Relaxed structures: P63mc CdS(10-10) on Cmc21 Ag2GeS3(110)

3 cells of CdS(10-10) on 2 of Ag2GeS3(110), with [0001] along [1-10]; the film is strained by +3.3% and +0.9% in the plane and −2.6% along its normal. The learned potential PET-MAD placed the film on the substrate, for up to three pairs of terminations. DFT then relaxed up to 6 Å on each side of the interface, with the rest of the substrate held and the rest of the film rigid, and the same atoms of each slab alone.

The interface (32 Ag, 36 Cd, 16 Ge and 84 S atoms), relaxed in r2SCAN+rVV10:
168
Lattice="0 6.8199 0 -12.8606 0 0 0 0 57.6" pbc="T T F"
S -11.814 5.343 7.23
S -5.384 5.343 7.23
S -8.953 2.997 7.35
S -2.523 2.997 7.35
Ge -9.889 4.814 7.959
Ge -3.459 4.814 7.959
Ag -6.608 3.343 8.161
Ag -0.178 3.343 8.161
S -8.861 6.16 9.296
S -2.431 6.16 9.296
Ag -9.642 1.787 9.482
Ag -3.212 1.787 9.482
Ag -12.759 5.963 9.539
Ag -6.329 5.963 9.539
S -12.158 1.652 9.779
S -5.728 1.652 9.779
Ag -9.649 4.986 11.386
Ag -3.219 4.986 11.386
Ge -12.684 2.712 11.606
Ge -6.253 2.712 11.606
S -8.598 2.639 11.708
S -2.168 2.639 11.708
S -12.145 4.818 11.699
S -5.715 4.818 11.699
S -11.8 1.642 13.424
S -5.37 1.642 13.424
Ge -9.464 1.574 13.538
Ge -3.034 1.574 13.538
S -8.93 6.287 13.465
S -2.5 6.287 13.465
Ag -6.439 6.16 13.764
Ag -0.008 6.16 13.764
S -8.93 2.637 15.358
S -2.5 2.637 15.358
Ag -9.654 5.096 15.545
Ag -3.224 5.096 15.545
Ag -6.439 2.433 15.612
Ag -0.008 2.433 15.612
S -12.146 4.892 15.799
S -5.715 4.892 15.799
Ag -9.654 1.369 17.393
Ag -3.224 1.369 17.393
Ge -12.679 5.955 17.619
Ge -6.249 5.955 17.619
S -12.146 1.242 17.693
S -5.715 1.242 17.693
S -8.585 5.887 17.733
S -2.155 5.887 17.733
S -11.8 4.874 19.429
S -5.37 4.874 19.429
S -8.93 2.7 19.47
S -2.5 2.7 19.47
Ge -9.464 4.806 19.543
Ge -3.034 4.806 19.543
Ag -6.439 2.572 19.769
Ag -0.008 2.572 19.769
S -8.93 5.869 21.363
S -2.5 5.869 21.363
Ag -9.654 1.508 21.55
Ag -3.224 1.508 21.55
Ag -6.439 5.666 21.617
Ag -0.008 5.666 21.617
S -12.146 1.305 21.805
S -5.715 1.305 21.805
Ag -9.654 4.602 23.398
Ag -3.224 4.602 23.398
Ge -12.679 2.368 23.624
Ge -6.249 2.368 23.624
S -8.585 2.3 23.738
S -2.155 2.3 23.738
S -12.146 4.475 23.698
S -5.715 4.475 23.698
S -11.81 1.102 25.315
S -5.372 1.291 25.443
S -2.383 5.932 25.445
Ge -9.481 1.21 25.535
Ge -3.029 1.202 25.509
S -8.988 5.91 25.587
Ag -6.442 5.819 25.779
Ag -12.806 5.37 26.062
Ag -3.653 4.78 27.238
S -9.009 2.379 27.331
S -2.51 2.379 27.259
Ag -0.027 1.938 27.422
Ag -6.593 1.948 27.743
S -6.032 4.476 27.877
Ag -9.527 5.035 28.007
S -11.95 4.209 28.113
Ag -2.73 0.393 28.707
Ag -10.405 0.973 28.779
S -5.159 0.805 29.406
S -12.61 0.451 29.638
S -2.479 4.94 29.63
Ge -0.308 5.076 29.719
Ge -6.253 5.709 29.673
S -8.386 6.346 29.854
S -5.222 4.457 31.45
S -9.099 3.734 31.639
Cd -4.992 1.843 31.687
Cd -8.953 1.273 31.822
Cd -0.378 1.557 31.841
S -0.242 4.156 31.815
Cd -2.775 5.203 32.422
S -2.714 0.966 32.659
S -11.15 0.56 32.929
Cd -10.901 4.837 32.905
Cd -7.272 4.865 32.907
S -6.809 0.625 32.991
S -2.685 4.298 34.954
Cd -2.67 1.707 35.137
Cd -11.22 1.602 35.216
Cd -6.955 1.644 35.266
S -11.232 4.131 35.314
S -6.951 4.167 35.298
S -9.089 0.784 36.274
S -4.802 0.784 36.274
S -0.515 0.784 36.274
Cd -9.09 5.049 36.312
Cd -4.803 5.049 36.312
Cd -0.516 5.049 36.312
Cd -9.089 1.639 38.668
Cd -4.803 1.639 38.668
Cd -0.516 1.639 38.668
S -9.089 4.196 38.706
S -4.803 4.196 38.706
S -0.516 4.196 38.706
S -11.233 0.784 39.775
S -6.946 0.784 39.775
S -2.659 0.784 39.775
Cd -11.233 5.049 39.813
Cd -6.946 5.049 39.813
Cd -2.66 5.049 39.813
Cd -11.233 1.639 42.169
Cd -6.946 1.639 42.169
Cd -2.659 1.639 42.169
S -11.233 4.196 42.207
S -6.946 4.196 42.207
S -2.659 4.196 42.207
S -9.089 0.784 43.276
S -4.802 0.784 43.276
S -0.515 0.784 43.276
Cd -9.09 5.049 43.314
Cd -4.803 5.049 43.314
Cd -0.516 5.049 43.314
Cd -9.089 1.639 45.67
Cd -4.803 1.639 45.67
Cd -0.516 1.639 45.67
S -9.089 4.196 45.708
S -4.803 4.196 45.708
S -0.516 4.196 45.708
Cd -11.233 5.086 46.745
Cd -6.946 5.086 46.745
Cd -2.659 5.086 46.745
S -11.232 0.82 46.783
S -6.946 0.82 46.783
S -2.659 0.82 46.783
Cd -11.232 1.644 49.247
Cd -6.945 1.644 49.247
Cd -2.658 1.644 49.247
S -11.231 4.26 49.178
S -6.944 4.26 49.178
S -2.657 4.26 49.178
Cd -9.086 5.464 49.715
Cd -4.799 5.464 49.715
Cd -0.512 5.464 49.715
S -9.088 0.969 50.38
S -4.801 0.969 50.38
S -0.515 0.969 50.38

The strained slab of P63mc CdS(10-10) alone (36 Cd and 36 S atoms), relaxed in r2SCAN+rVV10:
72
Lattice="0 6.8199 0 -12.8606 0 0 0 0 32" pbc="T T F"
S -9.092 4.368 6.614
S -4.805 4.368 6.614
S -0.518 4.369 6.615
Cd -9.094 2.043 7.278
Cd -4.807 2.045 7.279
Cd -0.52 2.045 7.276
Cd -11.235 5.043 7.745
Cd -6.949 5.043 7.744
Cd -2.662 5.045 7.745
S -11.236 0.84 7.808
S -6.95 0.841 7.808
S -2.661 0.842 7.809
Cd -11.237 1.664 10.243
Cd -6.95 1.665 10.244
Cd -2.663 1.665 10.244
S -11.238 4.218 10.211
S -6.95 4.22 10.211
S -2.663 4.218 10.211
S -9.094 0.773 11.281
S -4.807 0.773 11.281
S -0.52 0.773 11.281
Cd -9.094 5.038 11.319
Cd -4.808 5.038 11.319
Cd -0.521 5.038 11.319
Cd -9.094 1.628 13.675
Cd -4.807 1.628 13.675
Cd -0.52 1.628 13.675
S -9.094 4.185 13.713
S -4.807 4.185 13.713
S -0.52 4.185 13.713
S -11.237 0.773 14.782
S -6.95 0.773 14.782
S -2.663 0.773 14.782
Cd -11.238 5.038 14.819
Cd -6.951 5.038 14.819
Cd -2.664 5.038 14.819
Cd -11.237 1.628 17.176
Cd -6.95 1.628 17.176
Cd -2.664 1.628 17.176
S -11.237 4.185 17.214
S -6.951 4.185 17.214
S -2.664 4.185 17.214
S -9.094 0.773 18.283
S -4.807 0.773 18.283
S -0.52 0.773 18.283
Cd -9.094 5.038 18.32
Cd -4.808 5.038 18.32
Cd -0.521 5.038 18.32
Cd -9.094 1.628 20.677
Cd -4.807 1.628 20.677
Cd -0.52 1.628 20.677
S -9.094 4.185 20.715
S -4.807 4.185 20.715
S -0.52 4.185 20.715
S -11.237 0.809 21.79
S -6.95 0.809 21.79
S -2.663 0.809 21.79
Cd -11.237 5.075 21.752
Cd -6.951 5.075 21.752
Cd -2.664 5.075 21.752
S -11.235 4.249 24.185
S -6.948 4.249 24.185
S -2.662 4.249 24.185
Cd -11.236 1.634 24.254
Cd -6.949 1.634 24.254
Cd -2.663 1.634 24.254
Cd -9.09 5.454 24.721
Cd -4.803 5.454 24.721
Cd -0.517 5.454 24.721
S -9.093 0.958 25.386
S -4.806 0.958 25.386
S -0.519 0.958 25.386
